Relaxed crystal structures

Li2Al2SiO6 (C222), relaxed in r2SCAN:
{"group": "C222", "cell": {"a": 5.271, "b": 9.104, "c": 5.714}, "sites": [["Li", "4i", 0, 0, 0.2824], ["Al", "4k", 0.25, 0.25, 0.3384], ["Si", "2b", 0, 0.5, 0], ["O", "4h", 0, 0.1759, 0.5], ["O", "8l", 0.1881, 0.4034, 0.1626]]}
